Relaxed structures: amorphous Hf50Zr29Y21 oxide

A learned potential made each cell by melting and quenching, and DFT then relaxed it at 0 K.

A cell of the glass, with its volume free (Hf17O66Y8Zr10), relaxed in r2SCAN+rVV10:
101
Lattice="10.9278 0 0 0 10.9278 0 0 0 10.9278" pbc="T T T"
Zr 3.791 9.152 0.014
O 9.878 8.034 0.2
O 3.454 4.907 0.337
O 0.066 5.412 0.31
O 0.01 10.752 0.283
O 0.575 2.483 0.54
O 1.604 8.056 0.48
Hf 7.251 3.635 0.564
O 5.866 2.143 0.835
O 6.027 5.111 1.142
O 8.633 5.218 1.053
O 3 1.757 1.174
O 5.147 10.481 1.187
O 7.868 0.516 1.383
Hf 10.351 3.92 1.495
O 4.082 7.778 1.527
Y 8.735 9.414 1.488
O 2.676 10.074 1.5
Hf 1.312 0.667 1.805
O 8.654 2.939 1.879
O 6.915 8.365 1.942
Hf 4.592 1.398 2.289
O 1.976 6.157 2.414
Y 4.128 5.396 2.499
Hf 1.989 8.269 2.536
Y 7.635 6.399 2.812
O 0.537 9.786 2.791
O 10.723 1.579 2.885
O 9.334 7.778 2.99
Hf 5.256 8.86 2.967
Hf 8.626 1.339 3.126
O 4.744 3.228 3.163
O 10.597 4.676 3.344
O 5.564 6.735 3.639
O 2.159 1.038 3.69
O 8.695 10.324 3.678
O 4.873 10.861 3.725
O 7.562 4.27 3.933
O 3.388 8.669 3.899
O 6.802 1.573 3.953
Hf 10.243 9.015 4.219
O 0.932 7.678 4.299
Zr 1.224 5.684 4.471
O 3.149 5.122 4.582
Zr 5.99 3.273 4.783
Hf 0.543 1.682 4.89
O 9.386 2.284 4.86
O 6.09 8.875 4.908
Hf 9.278 4.282 5.006
Y 3.153 10.519 5.112
O 8.021 6.398 5.205
O 10.598 10.841 5.548
Y 6.521 10.901 5.488
O 0.702 3.589 5.565
Hf 6.088 7.009 5.694
O 5.721 5.007 5.871
O 10.485 5.817 5.869
O 4.211 2.93 5.985
O 9.75 8.54 6.098
O 1.905 1.071 6.328
Hf 3.811 4.857 6.533
O 4.666 0.268 6.649
O 6.697 2.285 6.617
O 2.011 5.914 6.815
O 2.409 9.353 6.924
O 8.919 4.018 6.977
O 4.399 6.894 6.957
Zr 9.087 6.888 6.972
O 7.6 10.139 7.261
Zr 9.599 10.277 7.253
O 7.118 7.369 7.419
Hf 4.908 1.993 7.693
Y 0.376 4.475 7.655
Hf 2.682 7.627 7.844
Zr 2.121 0.246 8.104
O 9.281 1.308 8.115
Zr 7.942 2.839 8.281
O 4.327 3.981 8.429
O 9.728 5.757 8.603
O 9.373 8.482 8.569
O 0.178 10.523 8.632
O 1.032 2.061 8.847
Zr 7.202 8.828 8.922
O 1.04 7.317 9.017
O 3.568 1.291 9.058
O 6.412 1.58 9.117
O 1.727 4.721 9.297
O 2.395 9.637 9.531
O 7.012 4.283 9.575
O 3.659 7.228 9.668
O 5.494 9.649 9.717
Zr 10.414 1.381 9.917
Y 5.301 5.667 9.976
Hf 0.352 8.957 10.002
O 7.217 7.106 10.086
O 8.99 2.833 10.214
Y 2.684 2.989 10.211
O 8.089 10.161 10.184
Zr 9.131 6.379 10.376
Hf 1.9 6.124 10.732
Hf 6.494 0.348 10.779

A cell of the glass, with its volume free (Hf17O63Y6Zr10), relaxed in r2SCAN+rVV10:
96
Lattice="10.6321 0 0 0 10.6321 0 0 0 10.6321" pbc="T T T"
Hf 6.632 7.639 0.188
Hf 1.016 8.097 0.177
O 1.619 2.635 0.252
O 4.575 2.926 0.442
O 7.137 3.824 0.373
Y 6.491 1.797 0.492
O 2.767 4.897 0.496
O 9.72 4.172 0.694
O 8.063 6.392 0.931
O 2.893 7.985 1.024
O 3.365 0.559 1.137
O 5.088 6.366 1.097
O 0.357 6.537 1.18
Zr 1.342 0.737 1.254
O 7.908 8.937 1.263
O 0.007 9.472 1.278
Zr 0.865 4.48 1.401
O 5.38 8.981 1.402
O 8.228 0.647 1.587
Zr 4.242 4.235 1.955
Y 8.056 4.573 2.212
O 5.709 1.116 2.519
O 0.422 1.97 2.547
Y 9.377 7.777 2.469
Hf 4.144 7.704 2.731
Hf 6.754 9.931 2.887
O 3.137 2.828 3.004
O 5.921 4.193 3.034
O 3.303 5.764 2.98
O 2.157 10.19 2.971
Hf 9.242 1.29 3.21
O 7.972 2.791 3.347
O 0.418 4.617 3.321
Hf 3.821 0.825 3.355
O 8.902 5.96 3.732
O 7.554 8.248 3.781
O 4.879 9.537 3.815
O 0.378 7.8 4.003
O 10.276 10.388 4.154
O 7.792 0.287 4.335
O 5.377 6.812 4.26
Zr 6.297 2.844 4.545
Y 1.22 2.884 4.545
O 3.001 7.841 4.493
Hf 1.453 9.422 4.712
Hf 0.029 6.058 4.934
O 2.312 0.97 5.039
O 4.884 1.51 4.983
Hf 3.561 5.693 5.039
Hf 7.356 6.588 4.962
O 9.744 2.175 5.102
O 1.822 4.865 5.426
O 4.739 4.126 5.491
O 7.279 4.382 5.661
Hf 9.309 0.252 5.961
Y 4.748 8.423 5.991
O 9.05 6.97 6.091
O 10.158 4.578 6.323
O 0.233 9.676 6.48
O 2.757 9.402 6.604
O 7.509 1.574 6.685
O 0.982 7.013 6.698
O 6.63 7.338 6.687
Y 3.67 1.015 6.82
O 4.187 6.345 6.823
Hf 8.769 3.208 6.928
O 8.196 9.621 7.087
O 5.277 10.211 7.089
Zr 5.487 4.64 7.364
O 10.073 1.528 7.477
Zr 1.321 8.717 7.844
O 4.645 2.818 7.874
Zr 0.519 5.453 7.947
Hf 8.249 7.683 7.879
Hf 6.864 0.163 8.101
O 7.313 4.038 8.167
O 2.361 1.57 8.538
O 9.77 3.759 8.711
O 1.703 4.044 8.653
O 9.589 6.352 8.806
Hf 0.506 2.221 9.04
O 4.442 4.965 9.102
O 7.052 6.482 9.153
O 1.782 6.929 9.203
O 10.271 8.848 9.29
O 7.488 9.047 9.396
Hf 3.377 3.186 9.509
O 7.984 1.015 9.594
O 4.836 8.055 9.594
O 2.223 9.531 9.64
O 5.375 0.422 9.662
Zr 8.3 4.902 9.791
Zr 3.677 6.484 10.094
O 10.571 0.823 10.349
Zr 4.078 9.787 10.485
Hf 8.991 10.132 10.508

A cell of the glass, with its volume free (Hf17O66Y8Zr10), relaxed in r2SCAN+rVV10:
101
Lattice="10.8029 0 0 0 10.8029 0 0 0 10.8029" pbc="T T T"
O 10.15 2.355 0.118
Hf 1.388 1.841 0.319
Zr 8.373 8.221 0.259
Hf 0.634 8.75 0.289
O 7.344 10.206 0.339
Y 0.399 5.15 0.42
O 5.193 7.636 0.606
Hf 8.912 0.886 0.666
Zr 7.29 4.397 0.786
Hf 5.358 9.866 0.927
O 1.044 10.699 0.865
O 10.186 7.156 0.972
O 3.385 9.457 1.028
O 3.434 5.292 1.174
O 9.618 9.725 1.291
O 7.61 2.328 1.352
O 5.362 3.468 1.441
Hf 3.255 7.39 1.369
O 9.195 4.689 1.772
O 5.121 0.747 1.874
O 0.789 3.454 1.942
O 2.482 1.508 2.145
O 7.846 7.956 2.227
O 1.546 8.351 2.212
O 6.574 5.563 2.429
O 9.555 1.183 2.621
Hf 2.328 10.344 2.601
Zr 6.09 2.012 2.919
Zr 4.652 4.883 2.855
O 5.559 9.316 2.989
Zr 9.635 3.187 3.148
Y 9.448 6.618 3.08
O 4.019 7.014 3.211
Hf 9.741 10.068 3.29
Zr 2.11 2.948 3.487
Zr 6.217 7.498 3.5
O 2.689 4.858 3.704
O 4.542 3.058 3.802
O 0.733 10.524 3.928
O 7.815 2.856 4.114
O 10.011 8.336 4.319
O 3.154 9.614 4.303
O 0.317 2.685 4.495
O 9.607 4.872 4.536
O 7.87 6.917 4.641
O 5.868 0.911 4.703
O 5.317 5.7 4.749
O 8.362 10.323 4.676
O 2.591 1.607 4.912
O 1.094 6.45 5.106
Hf 4.929 9.974 5.131
Hf 3.23 6.165 5.215
Y 7.404 4.877 5.445
O 6.157 8.466 5.411
Y 1.201 8.845 5.444
Hf 8.427 8.577 5.856
Y 7.776 1.263 6.048
Y 4.339 2.312 6.056
Hf 1.028 1.645 6.229
O 3.36 4.519 6.299
Hf 10.686 5.376 6.289
O 6.297 3.235 6.352
O 2.943 7.743 6.487
O 4.481 0.136 6.843
O 10.168 9.084 6.793
O 9.238 6.688 6.939
O 1.446 10.578 6.912
O 9.909 1.187 6.96
O 0.57 3.577 7.093
O 7.56 10.003 7.092
O 8.707 4.165 7.23
O 2.569 2.157 7.463
O 1.335 5.948 7.717
O 6.615 5.713 7.921
Hf 2.405 4.181 8.04
O 7.035 1.624 8.206
Hf 10.617 10.274 8.332
Zr 6.399 3.594 8.353
Hf 2.553 7.408 8.546
O 4.441 3.267 8.577
Hf 8.594 5.756 8.645
Y 3.155 0.262 8.67
Y 9.794 2.699 8.719
O 4.345 8.173 8.774
Zr 6.97 10.487 8.941
O 3.614 5.688 9.076
O 0.877 1.094 9.214
O 1.575 9.212 9.165
O 7.107 8.317 9.315
O 9.013 0.432 9.432
O 10.241 4.969 9.355
Hf 5.618 6.846 9.475
O 7.971 3.765 9.692
O 9.904 8.749 9.691
O 5.146 10.598 9.784
O 1.865 3.818 10.088
O 5.736 4.817 10.214
O 3.314 1.806 10.474
O 7.806 6.26 10.528
Zr 3.976 3.767 10.594
O 1.844 7.083 10.647

A cell of the glass, with its volume free (Hf18O68Y8Zr10), relaxed in r2SCAN+rVV10:
104
Lattice="10.9618 0 0 0 10.9618 0 0 0 10.9618" pbc="T T T"
O 8.939 7.719 0.07
O 3.086 2.961 0.236
O 3.494 7.329 0.161
Hf 10.375 2.11 0.262
Zr 4.856 3.933 0.339
O 0.358 4.017 0.391
Zr 7.271 6.619 0.373
O 5.013 0.415 0.804
Hf 2.916 0.906 0.779
Zr 10.17 9.238 1.026
Y 4.817 8.981 1.067
O 0.991 1.298 1.215
O 10.958 6.378 1.416
Hf 1.859 7.438 1.382
O 2.814 9.977 1.452
O 6.217 2.8 1.613
O 6.442 7.764 1.831
O 7.358 0.413 1.957
O 9.945 2.822 2.147
O 4.738 4.898 2.166
O 7.616 5.546 2.178
O 9.909 10.847 2.29
Zr 0.333 4.529 2.445
O 0.747 8.758 2.443
O 3.669 1.601 2.573
O 3.43 7.885 2.672
Hf 5.658 1.004 2.847
O 9.067 8.338 2.782
O 1.769 5.978 3.002
O 5.117 9.981 3.08
Zr 0.094 1.415 3.215
Hf 6.362 4.22 3.172
O 1.398 3.057 3.477
Hf 7.51 7.24 3.491
Hf 2.998 9.755 3.507
O 1.604 0.256 3.81
O 10.059 5.318 3.785
Zr 8.69 10.337 3.881
Y 0.062 7.429 4.109
O 5.461 2.63 4.189
Y 3.647 6.182 4.181
Hf 3.128 2.221 4.451
O 5.942 5.918 4.465
O 7.191 8.952 4.533
O 9.899 0.766 4.74
O 4.023 0.226 4.835
O 6.934 0.584 4.823
O 7.652 3.834 4.902
O 1.905 8.82 4.966
O 3.485 4.087 5.114
O 4.437 8.284 5.059
O 9.943 9.147 5.109
Hf 5.59 9.934 5.233
O 8.246 6.649 5.34
Hf 9.418 4.797 5.657
Y 0.68 10.47 5.842
O 1.9 1.662 5.94
Hf 6.653 2.388 6.011
O 10.362 3.199 6.206
O 10.708 6.312 6.15
O 2.434 6.57 6.157
Hf 6.628 6.005 6.572
Hf 3.165 8.406 6.637
O 4.828 1.939 6.748
Y 9.246 8.005 6.958
O 5.098 9.68 7.21
Y 3.825 4.101 7.255
O 6.077 4.109 7.274
O 0.616 8.61 7.347
O 2.593 10.292 7.31
Zr 0.79 2.45 7.351
O 8.315 5.062 7.436
O 4.769 6.379 7.405
O 7.878 2.187 7.646
O 8.252 9.956 7.556
O 0.104 0.482 7.736
O 1.505 4.442 7.744
O 7.133 7.596 7.684
Hf 1.059 6.529 7.759
Zr 3.914 0.662 8.119
O 2.785 2.435 8.444
O 10.172 6.899 8.637
O 2.774 7.747 8.564
Y 9.128 0.587 8.693
Zr 6.646 9.433 8.673
Zr 7.54 3.779 8.975
O 5.615 0.268 9.18
Y 1.193 9.81 9.164
O 0.185 2.581 9.377
Hf 4.367 6.737 9.425
O 3.695 4.819 9.561
Hf 1.816 3.894 9.829
O 1.239 5.849 9.805
O 2.848 0.143 9.859
O 5.989 2.809 9.967
O 5.872 8.078 10.109
O 7.726 10.399 10.176
O 8.5 2.148 10.303
O 8.59 5.068 10.332
O 5.97 5.448 10.288
Hf 10.291 6.183 10.468
O 10.431 10.834 10.489
O 0.665 8.362 10.816
Hf 6.753 1.033 10.938

A cell of the glass, with its volume free (Hf17O63Y6Zr10), relaxed in r2SCAN+rVV10:
96
Lattice="10.7813 0 0 0 10.7813 0 0 0 10.7813" pbc="T T T"
O 0.41 4.154 0.046
Zr 10.292 2.184 0.101
Hf 0.549 8.285 0.34
O 9.324 0.308 0.401
O 5.532 4.472 0.42
O 2.225 7.204 0.42
O 2.021 9.996 0.399
Hf 9.547 5.363 0.501
Hf 3.829 8.451 0.464
O 9.326 8.426 0.611
O 8.929 3.471 1.01
O 5.471 7.389 1.023
O 4.45 10.374 1.089
O 3.273 2.108 1.224
O 6.06 1.921 1.317
O 7.347 9.723 1.497
O 7.845 5.929 1.722
O 0.01 6.418 1.747
O 0.648 1.353 1.885
Y 7.026 3.83 1.989
Zr 2.596 0.135 2.095
Zr 9.456 9.953 2.201
O 0.471 9.129 2.286
Hf 5.851 0.155 2.367
O 2.589 4.729 2.374
Hf 6.99 7.698 2.454
O 2.988 8.859 2.519
Hf 3.549 3.108 2.953
Hf 0.926 5.422 3.12
O 5.661 9.049 3.223
O 8.7 8.406 3.351
O 4.182 0.936 3.463
O 10.639 3.782 3.515
O 5.344 3.632 3.647
O 9.54 0.402 3.824
Zr 0.381 1.774 3.812
O 7.944 3.016 3.849
O 1.649 0.021 4.056
Hf 1.785 8.663 4.136
O 2.223 2.567 4.289
O 6.721 0.585 4.378
O 6.861 6.978 4.47
O 1.714 6.565 4.595
O 10.001 5.943 4.721
Hf 6.299 2.482 5.02
Hf 9.172 4.089 5.058
Hf 8.91 7.65 5.255
O 0.032 8.764 5.274
Y 5.829 9.129 5.3
O 3.287 9.01 5.372
O 9.987 2.281 5.537
Hf 8.714 0.447 5.687
Y 3.162 0.621 5.663
O 8.01 9.377 5.924
O 7.238 4.116 5.991
O 4.184 4.854 6.177
Zr 5.939 5.837 6.265
O 4.797 2.167 6.383
Zr 0.813 6.011 6.469
O 7.401 1.572 6.772
O 7.875 6.647 6.822
O 5.184 7.614 6.755
O 9.928 4.472 6.945
O 4.826 10.293 6.908
O 10.215 0.258 7.006
O 2.209 2.106 6.978
O 10.17 7.303 7.088
O 1.88 7.422 7.428
Hf 0.182 9.225 7.435
O 2.1 10.175 7.402
Zr 3.527 3.517 7.51
Y 0.172 2.488 7.629
Zr 3.602 8.475 7.613
O 1.687 4.646 7.694
Zr 5.763 0.897 8.062
Y 7.768 3.728 8.222
O 6.024 5.276 8.214
Zr 8.756 7.046 8.615
O 9.154 9.081 8.597
O 3.955 1.334 9.111
O 9.338 2.528 9.126
O 6.103 2.665 9.068
Hf 2.284 0.079 9.334
O 0.803 9.246 9.335
O 3.793 9.409 9.399
O 6.629 10.683 9.449
O 3.509 3.947 9.515
O 4.142 6.932 9.483
O 0.998 1.585 9.571
O 8.168 5.367 9.723
O 7.157 7.8 9.709
O 10.555 6.613 9.821
Y 1.958 5.445 9.883
Hf 5.875 6.17 10.064
Hf 8.082 9.66 10.216
Hf 4.734 2.665 10.588

A cell of the glass, with its volume free (Hf17O66Y8Zr10), relaxed in r2SCAN+rVV10:
101
Lattice="10.985 0 0 0 10.985 0 0 0 10.985" pbc="T T T"
Zr 0.377 0.738 0.053
O 4.331 6.341 0.226
O 5.863 10.257 0.289
Zr 3.957 10.664 0.556
O 9.043 9.366 0.82
O 1.719 1.987 0.975
Hf 5.631 2.542 0.954
Hf 1.614 3.941 1.027
Zr 9.34 4.026 0.954
Zr 8.495 7.495 1.189
Y 7.864 0.21 1.262
O 9.901 2.005 1.342
Hf 2.906 7.441 1.271
Hf 5.919 5.65 1.441
O 6.408 7.677 1.537
O 7.423 4.063 1.674
O 1.789 10.676 1.661
O 9.6 5.96 1.885
O 2.112 5.61 2.037
O 4.355 1.02 2.145
O 3.63 9.067 2.254
O 0.99 7.741 2.487
O 6.706 1.841 2.648
O 10.946 3.946 2.571
O 5.005 3.981 2.553
O 4.315 6.543 2.783
Hf 2.505 1.365 2.915
O 2.499 3.313 3.011
O 6.75 10.094 3.022
Hf 0.199 5.934 3.214
O 9.019 0.513 3.322
Hf 1.114 9.565 3.306
O 8.235 7.921 3.407
Zr 10.226 2.083 3.534
Y 5.419 8.352 3.45
O 0.726 0.743 3.695
Hf 6.859 3.556 3.737
Hf 3.449 4.96 3.673
O 6.893 5.555 3.669
Y 5.554 0.579 4.176
Hf 8.381 9.808 4.242
O 10.387 9.391 4.279
O 8.718 3.289 4.444
O 3.347 0.94 4.691
O 1.605 5.446 4.676
O 9.876 5.87 4.757
O 1.908 9.195 5.044
Hf 7.898 6.732 5.059
O 4.639 9.665 5.192
O 5.93 2.557 5.328
O 0.085 2.793 5.443
O 6.034 7.353 5.378
O 3.926 4.988 5.606
O 7.233 10.802 5.584
O 8.517 8.511 6.033
Zr 9.673 4.245 6.141
Zr 3.144 10.485 6.202
Y 10.9 9.114 6.435
Hf 2.135 4.727 6.582
O 8.163 5.483 6.764
O 1.096 10.971 6.843
Y 4.569 7.439 6.93
Zr 0.358 1.762 7.259
Hf 5.657 2.192 7.305
O 0.185 5.081 7.276
O 2.044 2.88 7.353
Hf 7.418 9.845 7.412
O 4.018 0.933 7.575
O 9.502 2.575 7.565
O 2.932 8.902 7.592
O 9.498 10.217 7.785
O 5.683 8.979 7.91
O 2.782 5.918 8.039
O 6.954 0.78 8.1
O 6.971 3.325 8.245
O 4.384 3.396 8.358
O 0.272 8.217 8.419
O 5.533 6.318 8.638
Y 7.503 5.282 8.951
Hf 2.994 1.965 9.159
Hf 8.271 1.967 9.195
O 0.847 1.743 9.311
O 7.745 8.955 9.308
Y 0.315 6.128 9.355
Zr 2.049 9.002 9.401
Zr 4.12 5.086 9.526
Hf 9.69 9.223 9.653
O 2.631 0.001 9.883
O 8.842 3.808 9.999
O 9.415 0.49 10.176
Y 5.866 8.271 10.159
O 2.63 3.879 10.261
O 9.631 7.222 10.265
O 1.764 7.226 10.536
O 0.471 9.798 10.5
O 4.345 1.661 10.652
O 3.692 8.771 10.653
O 5.558 4.234 10.821
O 7.159 1.816 10.903
O 7.318 6.244 10.927
O 0.111 4.642 10.975
